Relaxed point defects in Ge2TeSe7Li8 (Pmn21)

Each is one defect in a periodic cell, named by the atoms that it adds and removes. Nearby atoms may have rearranged, and its site needn't be the most stable one. Unless it was free, the lattice is the bulk crystal's, which may come from another functional.

Te in place of one Li atom (Ge8Li31Se28Te5, charge +3), loosely relaxed in r2SCAN+rVV10:
72
Lattice="-8.2902 0 8.1345 -8.2902 0 -8.1345 0 -12.311 0" pbc="T T T"
Ge -8.174 -1.582 -8.013
Se -8.359 -6.464 -6.236
Te -8.029 -0.447 -5.604
Te -5.383 -1.534 -5.256
Se -10.312 -9.519 -4.233
Se -6.164 -9.368 -4.205
Se -10.382 -3.443 -4.157
Ge -4.276 -4.81 -4.112
Se -6.481 -3.737 -4.051
Te -4.385 -0.156 -2.699
Li -10.532 -7.682 -2.448
Li -5.896 -7.7 -2.288
Li -10.466 -1.672 -2.34
Li -6.541 -1.919 -2.228
Se -8.197 -6.455 -2.134
Se -12.364 -5.93 -2.099
Te -12.393 -12.085 -2.016
Li -6.624 -10.722 -1.964
Se -4.077 -5.886 -2.049
Li -10.026 -10.689 -1.892
Li -14.615 -4.714 -1.854
Li -10.046 -4.705 -1.906
Se -8.336 -0.281 -1.876
Li -6.371 -4.851 -1.418
Se -14.632 -8.881 -0.166
Se -2.092 -8.864 -0.192
Se -6.292 -8.987 -0.108
Se -10.332 -8.884 -0.139
Ge -8.286 -7.686 -0.101
Se -10.256 -2.907 -0.096
Se -1.87 -2.825 -0.033
Se -6.226 -2.821 0.056
Se -14.377 -2.723 0.12
Ge -8.282 -1.613 0.113
Se -12.42 -11.606 1.567
Li -2.001 -10.558 1.607
Li -14.825 -10.544 1.641
Li -14.844 -4.75 1.617
Li -6.326 -10.76 1.697
Li -9.853 -10.558 1.661
Li -10.169 -4.658 1.719
Li -1.862 -4.693 1.735
Se -4.026 -12.028 1.886
Se -8.305 -6.455 1.93
Li -6.516 -4.636 1.865
Li -10.752 -1.428 1.865
Se -12.517 -5.917 1.957
Se -4.182 -5.843 1.97
Li -5.977 -7.673 2.137
Li -14.363 -7.642 2.088
Li -10.611 -7.634 2.111
Li -2.382 -7.653 2.154
Li -2.618 -1.777 2.211
Li -5.787 -1.58 2.303
Te -8.287 -0.344 2.368
Ge -12.427 -10.509 3.71
Se -10.826 -3.212 3.829
Ge -4.059 -10.747 3.931
Se -6.068 -9.49 3.918
Se -10.369 -9.438 3.949
Ge -4.117 -4.672 4.034
Se -6.124 -3.393 4.081
Li -5.927 -7.668 5.709
Li -10.545 -7.604 5.709
Li -10.314 -1.631 5.797
Li -6.064 -1.565 5.784
Se -8.258 -6.371 5.97
Li -6.457 -10.674 6.181
Li -9.839 -10.582 6.192
Li -10.083 -4.634 6.256
Se -8.241 -0.232 6.315
Ge -8.342 -7.632 7.978

Te in place of one Li atom (Ge8Li31Se28Te5, charge -1), loosely relaxed in r2SCAN+rVV10:
72
Lattice="-8.2902 0 8.1345 -8.2902 0 -8.1345 0 -12.311 0" pbc="T T T"
Li -6.453 -10.716 -6.305
Se -8.247 -6.365 -6.242
Te -8.491 -0.189 -6.108
Li -10.509 -7.648 -5.927
Se -10.43 -3.381 -4.222
Se -10.448 -9.486 -4.136
Se -6.112 -9.335 -4.116
Se -6.232 -3.81 -4.068
Li -5.997 -1.525 -2.635
Li -10.49 -1.637 -2.369
Li -14.242 -7.694 -2.275
Li -10.611 -7.678 -2.33
Li -5.948 -7.683 -2.256
Se -8.257 -6.438 -2.107
Se -12.432 -5.865 -2.135
Se -8.287 -0.332 -2.097
Li -6.603 -10.708 -1.964
Se -4.089 -5.995 -1.979
Li -10.097 -4.647 -1.951
Te -12.482 -12.104 -1.931
Te -4.104 -11.87 -1.898
Li -10.019 -10.758 -1.877
Li -6.371 -4.72 -1.702
Se -14.793 -2.984 -0.312
Se -14.602 -8.982 -0.07
Se -6.327 -8.991 -0.067
Se -10.291 -8.93 -0.066
Se -2.024 -8.872 -0.073
Ge -8.287 -7.673 -0.084
Se -10.237 -2.894 -0.117
Se -6.184 -2.761 -0.139
Se -2.146 -2.815 -0.124
Ge -8.25 -1.593 -0.069
Li -2.077 -10.681 1.638
Li -14.621 -4.576 1.613
Li -6.377 -4.618 1.614
Li -1.816 -4.605 1.647
Li -10.128 -4.683 1.699
Se -12.319 -11.52 1.842
Li -6.48 -10.718 1.793
Li -9.959 -10.595 1.827
Se -8.228 -6.383 1.899
Se -4.255 -11.939 1.967
Se -12.374 -5.998 1.987
Se -4.101 -5.933 1.95
Li -14.285 -7.656 2.145
Li -5.836 -1.593 2.131
Li -2.542 -1.549 2.107
Li -5.97 -7.678 2.175
Li -10.493 -7.648 2.203
Li -10.83 -1.776 2.197
Te -8.326 -0.404 2.229
Te -13.382 -1.532 2.859
Se -6.128 -3.417 3.855
Ge -4.187 -10.729 4.024
Ge -12.33 -10.512 4.03
Se -6.179 -9.438 4.024
Ge -4.123 -4.666 3.951
Se -10.353 -3.621 4.035
Se -10.266 -9.333 4.052
Ge -12.377 -4.857 4.074
Li -6.187 -1.668 5.718
Li -10.626 -1.64 5.674
Li -10.567 -7.666 5.853
Se -8.285 -6.502 5.998
Li -6.568 -4.678 6.047
Se -8.366 -0.342 5.983
Li -6.651 -10.775 6.249
Li -9.926 -10.674 6.286
Li -10.077 -4.696 6.35
Ge -8.377 -1.592 8.044
Ge -8.277 -7.672 8.057

Te in place of one Li atom (Ge8Li31Se28Te5, charge -3), loosely relaxed in r2SCAN+rVV10:
72
Lattice="-8.2902 0 8.1345 -8.2902 0 -8.1345 0 -12.311 0" pbc="T T T"
Se -8.466 -6.336 -6.321
Te -8.247 -0.213 -6.122
Te -5.388 -7.955 -5.123
Se -10.4 -9.505 -4.198
Se -6.069 -3.335 -4.177
Se -10.466 -3.391 -4.132
Ge -4.109 -10.422 -3.995
Se -7.115 -9.76 -4.047
Li -6.147 -7.698 -2.561
Li -10.528 -7.702 -2.402
Li -10.581 -1.56 -2.292
Li -5.917 -1.564 -2.301
Li -2.338 -1.562 -2.253
Se -12.482 -5.989 -2.184
Se -4.072 -5.82 -2.156
Li -14.282 -1.626 -2.224
Se -8.262 -0.403 -2.124
Li -9.871 -10.695 -1.958
Se -8.334 -6.302 -2.046
Li -6.386 -4.649 -1.968
Li -6.47 -10.788 -1.87
Te -12.466 -11.906 -1.79
Li -10.238 -4.65 -1.835
Te -4.101 -12.055 -1.559
Se -14.827 -9.059 -0.364
Se -2.133 -8.858 -0.18
Se -6.245 -8.816 -0.173
Se -10.252 -8.904 -0.108
Ge -8.28 -7.604 -0.061
Se -6.311 -2.949 -0.081
Se -2.042 -2.892 -0.051
Ge -8.29 -1.637 -0.086
Se -14.586 -2.97 -0.036
Se -10.329 -2.859 -0.039
Li -6.253 -10.708 1.542
Li -1.982 -10.693 1.582
Li -1.948 -4.649 1.683
Li -10.279 -10.694 1.787
Li -14.503 -10.483 1.755
Se -12.196 -5.621 1.849
Li -14.707 -4.86 1.816
Li -6.466 -4.66 1.756
Li -9.898 -4.52 1.825
Se -8.259 -6.42 1.993
Se -4.199 -5.903 1.973
Se -12.419 -11.976 2.072
Se -4.125 -12.028 2.063
Li -2.301 -7.681 2.128
Li -5.819 -1.597 2.114
Li -14.08 -1.52 2.131
Te -8.243 -0.236 2.06
Li -6.021 -7.697 2.156
Li -2.38 -1.559 2.16
Li -10.751 -1.478 2.215
Li -10.661 -7.789 2.325
Se -6.293 -9.54 3.843
Ge -4.189 -10.684 4.046
Se -9.889 -9.563 4.003
Ge -4.172 -4.664 3.992
Ge -12.319 -4.543 3.979
Se -6.137 -3.353 3.994
Se -10.337 -3.256 4.032
Li -10.561 -7.729 5.608
Li -6.169 -7.751 5.657
Li -6.821 -10.778 6.007
Se -8.327 -6.345 5.974
Se -8.304 -0.511 5.978
Li -9.994 -10.777 6.22
Li -6.461 -4.686 6.252
Li -10.115 -4.612 6.264
Ge -8.379 -7.634 7.992
Ge -8.294 -1.674 8.066

Te in place of one Li atom (Ge8Li31Se28Te5, charge +2, atomic moments summing to 0.6 μB), loosely relaxed in r2SCAN+rVV10:
72
Lattice="-8.2902 0 8.1345 -8.2902 0 -8.1345 0 -12.311 0" pbc="T T T"
Ge -8.311 -1.502 -7.993
Se -8.354 -6.439 -6.232
Te -8.362 -0.23 -5.712
Se -10.407 -9.454 -4.233
Se -6.171 -9.416 -4.181
Se -10.392 -3.412 -4.16
Ge -12.405 -4.657 -4.088
Se -6.297 -3.688 -4.042
Te -4.251 -0.237 -2.797
Li -10.538 -7.655 -2.423
Li -5.898 -7.71 -2.307
Li -10.458 -1.644 -2.345
Li -6.443 -1.857 -2.235
Se -8.189 -6.441 -2.136
Se -12.357 -5.9 -2.075
Te -12.401 -12.069 -2.04
Se -4.075 -5.941 -2.035
Li -6.511 -10.796 -1.949
Li -10.006 -10.686 -1.946
Li -10.035 -4.665 -1.898
Se -8.312 -0.283 -1.884
Li -14.623 -4.707 -1.825
Li -6.341 -4.83 -1.468
Se -10.292 -8.903 -0.162
Se -2.053 -8.886 -0.186
Se -6.265 -9.003 -0.111
Se -14.594 -8.871 -0.128
Ge -8.255 -7.7 -0.125
Se -10.318 -2.873 -0.072
Se -1.97 -2.802 -0.061
Se -6.283 -2.832 0.069
Ge -8.326 -1.605 0.114
Se -14.505 -2.673 0.17
Se -12.43 -11.511 1.462
Li -9.932 -10.608 1.639
Li -2.018 -10.595 1.629
Li -6.418 -10.736 1.728
Li -14.874 -10.558 1.656
Li -14.806 -4.729 1.703
Li -10.137 -4.716 1.659
Li -1.869 -4.648 1.716
Se -4.142 -11.988 1.877
Se -8.288 -6.479 1.907
Li -6.525 -4.635 1.883
Se -12.484 -5.929 1.971
Se -4.188 -5.831 1.985
Li -10.592 -7.653 2.088
Li -5.967 -7.679 2.134
Li -14.354 -7.641 2.141
Li -2.375 -7.634 2.119
Li -10.765 -1.634 2.126
Li -2.588 -1.667 2.213
Li -5.829 -1.579 2.314
Te -8.333 -0.344 2.368
Te -13.586 -1.533 2.69
Ge -12.432 -10.542 3.657
Ge -4.128 -10.718 3.922
Se -6.137 -9.457 3.947
Se -10.393 -9.437 3.923
Se -10.444 -3.511 3.929
Ge -12.407 -4.808 4.043
Se -6.126 -3.388 4.108
Li -5.916 -7.656 5.745
Li -10.524 -7.625 5.72
Li -10.221 -1.722 5.7
Li -6.085 -1.556 5.826
Se -8.238 -6.384 5.995
Li -6.496 -10.664 6.215
Li -9.938 -10.646 6.167
Li -10.073 -4.658 6.268
Se -8.26 -0.227 6.268
Ge -8.313 -7.641 7.998

Te in place of one Li atom (Ge8Li31Se28Te5, charge -2, atomic moments summing to 0.6 μB), loosely relaxed in r2SCAN+rVV10:
72
Lattice="-8.2902 0 8.1345 -8.2902 0 -8.1345 0 -12.311 0" pbc="T T T"
Se -8.331 -6.393 -6.252
Te -8.253 -0.252 -6.076
Te -5.359 -8.249 -4.911
Se -10.51 -9.488 -4.191
Se -6.062 -3.331 -4.202
Se -10.442 -3.396 -4.124
Se -7.323 -9.784 -4.026
Li -6.193 -7.674 -2.456
Li -10.549 -7.674 -2.394
Li -5.985 -1.54 -2.351
Li -10.577 -1.594 -2.289
Li -2.345 -1.564 -2.255
Se -12.484 -5.974 -2.185
Se -4.107 -5.816 -2.117
Se -8.304 -0.384 -2.087
Li -9.928 -10.689 -1.965
Se -8.338 -6.281 -2.042
Li -6.401 -4.61 -1.967
Te -12.488 -11.956 -1.871
Li -6.603 -10.757 -1.86
Te -4.136 -11.924 -1.775
Li -10.254 -4.642 -1.819
Se -14.747 -9.049 -0.324
Se -6.253 -8.836 -0.162
Se -10.254 -8.881 -0.111
Se -2.079 -8.869 -0.142
Ge -8.27 -7.593 -0.069
Se -14.593 -2.942 -0.077
Se -6.282 -2.884 -0.109
Ge -8.301 -1.631 -0.06
Se -10.333 -2.862 -0.021
Se -2.066 -2.874 -0.039
Li -6.316 -10.705 1.569
Li -1.944 -10.68 1.644
Li -10.2 -10.689 1.697
Li -1.825 -4.657 1.711
Li -6.411 -4.643 1.699
Li -14.609 -10.537 1.764
Li -14.673 -4.783 1.753
Li -9.95 -4.546 1.83
Se -4.134 -5.892 1.945
Se -12.217 -5.715 1.903
Se -4.142 -12.009 1.98
Se -12.394 -11.94 1.967
Se -8.218 -6.399 1.979
Li -5.962 -7.678 2.147
Li -2.251 -7.657 2.143
Li -5.817 -1.595 2.121
Li -14.068 -1.53 2.108
Te -8.254 -0.267 2.106
Li -2.409 -1.57 2.196
Li -10.754 -1.51 2.22
Li -10.508 -7.699 2.261
Se -6.297 -9.521 3.852
Ge -4.243 -10.718 3.996
Ge -12.258 -10.492 4
Se -9.963 -9.54 3.976
Ge -4.147 -4.671 3.974
Ge -12.335 -4.584 3.991
Se -6.126 -3.375 3.955
Se -10.362 -3.279 4.045
Li -10.581 -7.694 5.678
Li -6.134 -7.735 5.682
Li -6.043 -1.641 5.848
Se -8.328 -6.361 6.016
Se -8.329 -0.471 6
Li -6.765 -10.782 6.051
Li -6.463 -4.68 6.221
Li -9.929 -10.734 6.261
Li -10.138 -4.616 6.281
Ge -8.318 -7.656 8.028
Ge -8.312 -1.661 8.075

Te in place of one Ge atom (Ge7Li32Se28Te5, charge +2), relaxed in r2SCAN+rVV10:
72
Lattice="-8.2902 0 8.1345 -8.2902 0 -8.1345 0 -12.311 0" pbc="T T T"
Ge -8.29 -1.778 -7.963
Se -8.291 -6.441 -6.148
Te -8.29 -0.052 -5.764
Se -10.535 -9.382 -4.216
Se -6.047 -9.383 -4.217
Se -10.441 -3.42 -4.188
Se -6.141 -3.42 -4.188
Se -8.29 -0.422 -3.122
Li -10.583 -1.641 -2.485
Li -5.999 -1.641 -2.486
Li -10.652 -7.681 -2.323
Li -5.929 -7.681 -2.325
Li -9.932 -10.717 -2.161
Li -6.651 -10.716 -2.162
Se -8.291 -6.483 -2.122
Se -12.444 -5.847 -2.099
Se -4.138 -5.847 -2.099
Li -10.099 -4.708 -1.967
Li -6.482 -4.708 -1.966
Te -12.393 -12.028 -1.883
Te -4.189 -12.028 -1.883
Se -10.259 -9.051 -0.169
Se -6.322 -9.051 -0.17
Se -14.542 -8.828 -0.113
Se -2.039 -8.829 -0.112
Ge -8.291 -7.737 -0.108
Se -10.348 -2.849 -0.071
Se -6.233 -2.849 -0.071
Se -14.536 -2.89 0.02
Se -2.045 -2.89 0.02
Te -8.29 -1.385 -0.036
Li -10.208 -10.695 1.723
Li -6.37 -10.695 1.72
Li -14.489 -10.581 1.67
Li -2.089 -10.58 1.673
Li -14.733 -4.719 1.759
Li -10.052 -4.701 1.81
Li -6.53 -4.7 1.811
Li -1.848 -4.719 1.759
Se -8.291 -6.526 1.935
Se -12.404 -11.996 1.985
Se -4.174 -11.996 1.985
Se -12.371 -5.849 1.952
Se -4.21 -5.849 1.952
Li -10.607 -7.732 2.127
Li -5.975 -7.732 2.126
Li -14.229 -7.6 2.14
Li -2.353 -7.601 2.14
Li -14.061 -1.585 2.213
Li -2.518 -1.584 2.213
Li -10.82 -1.616 2.283
Li -5.759 -1.616 2.284
Te -8.29 -0.293 2.487
Ge -12.387 -10.723 4.021
Ge -4.194 -10.723 4.022
Se -10.35 -9.513 3.994
Se -6.231 -9.514 3.993
Ge -12.401 -4.647 3.996
Ge -4.18 -4.647 3.997
Se -10.402 -3.368 4.02
Se -6.18 -3.368 4.02
Li -10.584 -7.634 5.743
Li -5.997 -7.635 5.741
Li -10.472 -1.584 5.889
Li -6.11 -1.584 5.888
Se -8.291 -6.394 6.041
Li -10.066 -10.646 6.319
Li -6.516 -10.645 6.318
Li -10.117 -4.662 6.266
Li -6.464 -4.662 6.267
Se -8.291 -0.193 6.543
Ge -8.291 -7.623 8.07

Li in place of one Se atom (Ge8Li33Se27Te4, charge +3), loosely relaxed in r2SCAN+rVV10:
72
Lattice="-8.2902 0 8.1345 -8.2902 0 -8.1345 0 -12.311 0" pbc="T T T"
Se -8.291 -6.11 -6.21
Li -10.511 -7.573 -5.822
Li -6.072 -7.572 -5.818
Te -8.291 -0.31 -5.828
Li -8.289 -3.428 -5.318
Se -10.52 -3.279 -4.18
Se -6.06 -3.276 -4.177
Se -10.428 -9.411 -4.082
Se -6.152 -9.412 -4.08
Li -10.672 -7.62 -2.265
Li -5.906 -7.619 -2.263
Li -11.703 -2.271 -2.201
Li -4.875 -2.271 -2.197
Se -8.29 -6.491 -2.141
Se -12.425 -5.726 -2.059
Se -4.154 -5.723 -2.059
Li -10.011 -4.682 -1.984
Li -6.57 -4.681 -1.984
Te -12.403 -12.011 -1.883
Te -4.176 -12.012 -1.883
Li -10.17 -10.522 -1.868
Li -6.408 -10.522 -1.865
Li -14.8 -10.559 -1.736
Li -1.779 -10.559 -1.739
Se -10.297 -2.926 -0.06
Se -6.285 -2.927 -0.058
Se -14.564 -2.735 -0.138
Se -2.021 -2.735 -0.14
Se -10.295 -8.871 -0.026
Se -6.284 -8.869 -0.025
Se -14.574 -8.715 0.013
Se -2.006 -8.716 0.011
Ge -8.29 -7.618 -0.044
Ge -8.291 -1.961 0.437
Li -14.458 -4.714 1.415
Li -2.124 -4.713 1.416
Li -14.704 -10.586 1.759
Li -10.249 -10.631 1.766
Li -6.332 -10.631 1.767
Li -1.878 -10.587 1.757
Li -10.118 -4.704 1.815
Li -6.464 -4.703 1.817
Se -12.457 -11.862 1.939
Se -4.125 -11.862 1.939
Se -8.291 -6.407 1.991
Se -12.375 -5.958 2.009
Se -4.207 -5.957 2.009
Li -14.071 -1.474 2.143
Li -2.511 -1.474 2.144
Li -10.912 -1.532 2.17
Li -5.67 -1.532 2.17
Li -10.529 -7.698 2.281
Li -6.053 -7.698 2.283
Te -8.291 -0.314 2.265
Se -10.485 -3.286 3.95
Ge -12.439 -10.694 4.027
Ge -4.143 -10.692 4.027
Ge -12.413 -4.666 3.966
Ge -4.168 -4.668 3.967
Se -6.095 -3.286 3.951
Se -10.405 -9.476 4.069
Se -6.178 -9.477 4.07
Li -10.334 -1.416 5.713
Li -6.245 -1.416 5.716
Li -10.617 -7.585 5.823
Li -5.964 -7.587 5.824
Se -8.289 -6.349 5.98
Li -10.066 -4.545 6.18
Li -6.512 -4.545 6.181
Se -8.29 -0.069 6.209
Ge -8.291 -7.472 8.064
Ge -8.293 -1.469 8.124

Li in place of one Se atom (Ge8Li33Se27Te4, charge -1), loosely relaxed in r2SCAN+rVV10:
72
Lattice="-8.2902 0 8.1345 -8.2902 0 -8.1345 0 -12.311 0" pbc="T T T"
Ge -8.271 -1.038 -8.067
Se -8.159 -6.409 -6.273
Li -6.527 -10.78 -6.224
Li -9.845 -10.762 -6.059
Li -6.086 -1.494 -5.877
Li -10.391 -1.477 -5.762
Se -5.965 -9.184 -4.284
Se -6.097 -3.502 -4.261
Te -8.212 -0.172 -4.277
Se -10.489 -9.22 -4.077
Se -10.343 -3.456 -4.137
Li -6.234 -1.586 -2.599
Li -10.002 -1.502 -2.483
Li -6.73 -10.751 -2.419
Li -2.322 -7.704 -2.266
Li -5.916 -7.638 -2.319
Li -10.669 -7.582 -2.181
Li -9.873 -10.727 -2.095
Se -8.264 -6.466 -2.113
Se -4.099 -5.871 -2.105
Se -12.471 -5.717 -2.057
Te -12.31 -12.129 -2.002
Te -4.276 -12.017 -1.985
Li -9.985 -4.628 -1.865
Li -6.422 -4.592 -1.924
Li -1.83 -4.528 -1.744
Li -12.368 -2.872 -1.014
Se -6.327 -9.115 -0.253
Se -6.271 -2.69 -0.264
Ge -8.218 -1.145 -0.271
Se -14.554 -9.052 -0.151
Se -10.243 -9.017 -0.096
Ge -8.243 -7.743 -0.112
Se -14.653 -2.761 -0.148
Se -10.125 -2.841 -0.094
Se -1.897 -9.047 0.004
Se -1.92 -2.618 0.035
Li -6.373 -4.547 1.515
Li -14.61 -4.608 1.571
Li -6.307 -10.77 1.699
Li -9.934 -4.594 1.739
Li -1.694 -4.536 1.662
Li -10.102 -10.762 1.781
Se -12.481 -11.964 1.948
Se -3.906 -11.918 1.937
Li -14.089 -7.609 1.939
Se -8.14 -6.469 1.887
Se -12.254 -5.852 1.891
Se -4.051 -5.863 1.914
Li -5.844 -7.716 2.005
Li -5.688 -1.559 1.956
Li -2.196 -7.599 2.131
Li -10.678 -1.588 2.144
Li -10.473 -7.671 2.166
Te -8.193 -0.339 2.268
Se -6.063 -3.347 3.835
Se -6.067 -9.423 3.915
Ge -4.09 -4.637 3.943
Ge -12.397 -10.652 3.954
Ge -4.061 -10.681 3.959
Se -10.362 -9.434 3.993
Ge -12.347 -4.683 3.967
Se -10.377 -3.381 4.011
Li -6.284 -1.534 5.648
Li -5.951 -7.644 5.78
Se -8.353 -0.227 5.844
Li -10.509 -1.579 5.864
Se -8.312 -6.462 6.018
Li -6.616 -10.74 6.075
Li -6.603 -4.55 6.144
Li -10.032 -10.733 6.208
Ge -8.228 -7.727 8.03

Li in place of one Se atom (Ge8Li33Se27Te4, charge -3), loosely relaxed in r2SCAN+rVV10:
72
Lattice="-8.2902 0 8.1345 -8.2902 0 -8.1345 0 -12.311 0" pbc="T T T"
Se -8.372 -6.45 -6.241
Li -6.129 -7.73 -5.903
Te -8.242 -0.219 -5.931
Li -10.608 -1.643 -5.563
Se -6.648 -9.519 -4.191
Se -6.371 -3.452 -4.223
Se -10.168 -9.509 -4.137
Se -9.792 -3.494 -4.104
Li -6.467 -1.095 -3.351
Li -6.103 -7.686 -2.479
Li -10.627 -7.66 -2.381
Li -10.28 -1.742 -2.311
Se -12.5 -5.918 -2.183
Te -12.524 -12.262 -2.08
Te -4.254 -12.22 -2.096
Se -4.231 -5.881 -2.136
Se -8.336 -6.395 -2.047
Li -6.524 -4.632 -2.018
Li -10.066 -10.809 -1.876
Li -6.629 -10.703 -1.908
Li -10.24 -4.684 -1.889
Li -1.93 -4.69 -1.874
Se -8.288 -0.266 -1.94
Se -14.63 -8.955 -0.141
Se -2.102 -8.961 -0.101
Se -10.3 -8.949 -0.089
Se -6.229 -8.88 -0.134
Ge -8.285 -7.699 -0.082
Se -14.778 -2.998 -0.072
Se -10.116 -2.935 -0.065
Ge -7.844 -1.889 -0.104
Se -2.169 -2.869 0.001
Ge -0.121 -1.598 0.046
Li -4.399 -1.479 0.08
Li -6.306 -10.704 1.638
Li -10.158 -10.766 1.729
Li -14.569 -10.717 1.69
Li -1.941 -10.701 1.747
Li -14.774 -4.77 1.744
Li -10.189 -4.719 1.671
Se -12.397 -12.045 1.932
Se -8.302 -6.42 1.903
Li -1.909 -4.669 1.853
Se -4.101 -12.115 1.982
Se -12.472 -6.002 2.025
Se -4.209 -5.811 1.982
Li -6.475 -4.686 1.961
Li -14.061 -1.682 1.997
Te -8.171 -0.267 1.993
Li -10.541 -1.616 2.115
Li -6.007 -7.64 2.227
Li -2.383 -7.646 2.234
Li -10.527 -7.731 2.26
Li -5.929 -1.148 3.206
Ge -12.447 -10.49 3.908
Se -6.48 -9.522 3.939
Ge -4.176 -10.571 4.01
Se -9.975 -9.526 3.982
Ge -12.433 -4.544 3.969
Ge -4.148 -4.281 4.029
Se -10.193 -3.509 3.961
Se -6.791 -3.386 4.009
Li -10.619 -7.716 5.687
Li -6.056 -7.677 5.7
Li -10.48 -1.673 5.654
Li -6.333 -1.786 5.883
Se -8.376 -6.433 6.071
Li -6.48 -4.734 6.118
Li -10.141 -10.76 6.199
Li -6.628 -10.771 6.188
Se -8.396 -0.317 6.18
Ge -8.367 -7.722 8.044

Li in place of one Se atom (Ge8Li33Se27Te4, charge +2, atomic moments summing to 0.6 μB), loosely relaxed in r2SCAN+rVV10:
72
Lattice="-8.2902 0 8.1345 -8.2902 0 -8.1345 0 -12.311 0" pbc="T T T"
Se -8.291 -6.119 -6.176
Li -10.52 -7.581 -5.793
Li -6.062 -7.582 -5.791
Te -8.291 -0.34 -5.85
Li -8.29 -3.424 -5.25
Se -10.555 -3.277 -4.195
Se -6.026 -3.276 -4.193
Se -10.4 -9.444 -4.061
Se -6.181 -9.444 -4.059
Li -14.251 -7.587 -2.265
Li -10.663 -7.644 -2.254
Li -5.916 -7.644 -2.253
Li -2.329 -7.586 -2.266
Se -8.29 -6.493 -2.121
Se -12.434 -5.769 -2.082
Se -4.146 -5.768 -2.082
Li -11.435 -2.118 -2.132
Li -5.141 -2.12 -2.13
Li -10.037 -4.67 -1.93
Li -6.544 -4.669 -1.928
Te -12.439 -11.982 -1.845
Te -4.141 -11.981 -1.846
Li -10.137 -10.584 -1.83
Li -6.442 -10.584 -1.827
Se -10.28 -2.921 -0.083
Se -6.3 -2.921 -0.081
Se -14.563 -2.756 -0.147
Se -2.019 -2.756 -0.148
Ge -8.29 -1.598 -0.057
Se -10.294 -8.897 -0.014
Se -6.286 -8.897 -0.012
Se -14.585 -8.744 0.039
Se -1.996 -8.744 0.038
Ge -8.29 -7.641 -0.036
Li -14.455 -4.691 1.465
Li -2.127 -4.691 1.464
Li -10.072 -4.659 1.735
Li -6.51 -4.658 1.736
Li -14.678 -10.623 1.777
Li -10.17 -10.638 1.836
Li -6.413 -10.638 1.838
Li -1.904 -10.623 1.776
Se -12.421 -11.867 1.987
Se -4.161 -11.867 1.986
Se -8.291 -6.422 1.991
Se -12.376 -5.96 1.997
Se -4.206 -5.959 1.997
Li -10.779 -1.561 2.08
Li -5.805 -1.56 2.081
Li -14.03 -1.489 2.121
Li -2.553 -1.489 2.119
Te -8.293 -0.304 2.21
Li -10.536 -7.682 2.268
Li -6.045 -7.682 2.27
Se -10.433 -3.327 3.922
Se -6.148 -3.326 3.923
Ge -12.375 -4.672 3.962
Ge -4.206 -4.672 3.962
Ge -12.436 -10.682 4.059
Ge -4.145 -10.682 4.059
Se -10.432 -9.419 4.096
Se -6.149 -9.419 4.097
Li -10.376 -1.46 5.676
Li -6.202 -1.46 5.678
Se -8.29 -6.356 6.027
Li -10.085 -4.555 6.174
Li -6.495 -4.555 6.176
Se -8.29 -0.127 6.166
Li -10.018 -10.563 6.381
Li -6.561 -10.563 6.383
Ge -8.29 -7.483 8.105
Ge -8.291 -1.503 8.101

Li in place of one Te atom (Ge8Li33Se28Te3, charge +1), loosely relaxed in r2SCAN+rVV10:
72
Lattice="-8.2902 0 8.1345 -8.2902 0 -8.1345 0 -12.311 0" pbc="T T T"
Ge -8.289 -1.451 -7.58
Se -8.289 -6.493 -6.155
Li -8.296 -1.704 -4.618
Se -10.332 -9.552 -4.278
Se -6.242 -9.541 -4.276
Se -10.375 -3.365 -4.142
Se -6.211 -3.364 -4.139
Li -10.561 -7.66 -2.511
Li -6.011 -7.656 -2.505
Li -10.649 -1.634 -2.292
Li -5.934 -1.628 -2.292
Se -8.292 -0.401 -2.278
Se -8.287 -6.369 -2.163
Se -12.415 -5.872 -2.166
Se -4.162 -5.864 -2.164
Li -9.958 -10.71 -1.967
Li -6.628 -10.708 -1.972
Te -12.441 -11.973 -1.871
Te -4.142 -11.966 -1.873
Li -10.135 -4.658 -1.853
Li -6.442 -4.654 -1.845
Se -6.27 -8.851 -0.227
Se -2.019 -8.852 -0.177
Se -14.553 -8.847 -0.179
Se -10.313 -8.847 -0.227
Ge -8.289 -1.597 -0.156
Ge -8.29 -7.617 -0.148
Se -10.298 -2.842 -0.068
Se -6.275 -2.834 -0.063
Se -14.629 -2.877 0.011
Se -1.946 -2.878 0.011
Li -14.581 -10.69 1.53
Li -1.994 -10.711 1.524
Li -10.384 -10.616 1.563
Li -6.202 -10.621 1.564
Li -14.811 -4.688 1.706
Li -1.765 -4.69 1.705
Li -10.082 -4.597 1.784
Li -6.495 -4.599 1.78
Se -8.288 -6.43 1.913
Se -12.436 -5.804 1.944
Se -4.142 -5.808 1.941
Te -8.297 -0.044 1.902
Se -4.086 -12.056 1.984
Se -12.5 -12.048 1.982
Li -3.003 -1.989 2.05
Li -14.239 -7.666 2.123
Li -2.338 -7.673 2.123
Li -10.61 -7.627 2.085
Li -5.969 -7.632 2.084
Li -13.626 -1.956 2.06
Li -10.601 -1.486 2.175
Li -5.997 -1.48 2.189
Se -10.495 -9.456 3.879
Se -6.086 -9.46 3.879
Ge -12.485 -10.744 4
Ge -4.094 -10.746 3.998
Ge -12.431 -4.616 3.982
Ge -4.151 -4.622 3.981
Se -10.491 -3.268 4.002
Se -6.093 -3.277 4.004
Li -10.585 -7.625 5.685
Li -5.994 -7.627 5.679
Se -8.289 -6.367 6.007
Li -10.366 -1.538 6.003
Li -6.219 -1.541 6.002
Li -9.97 -10.651 6.172
Li -6.609 -10.651 6.175
Li -10.124 -4.585 6.288
Li -6.45 -4.589 6.294
Se -8.291 -0.163 6.549
Ge -8.288 -7.614 8.024
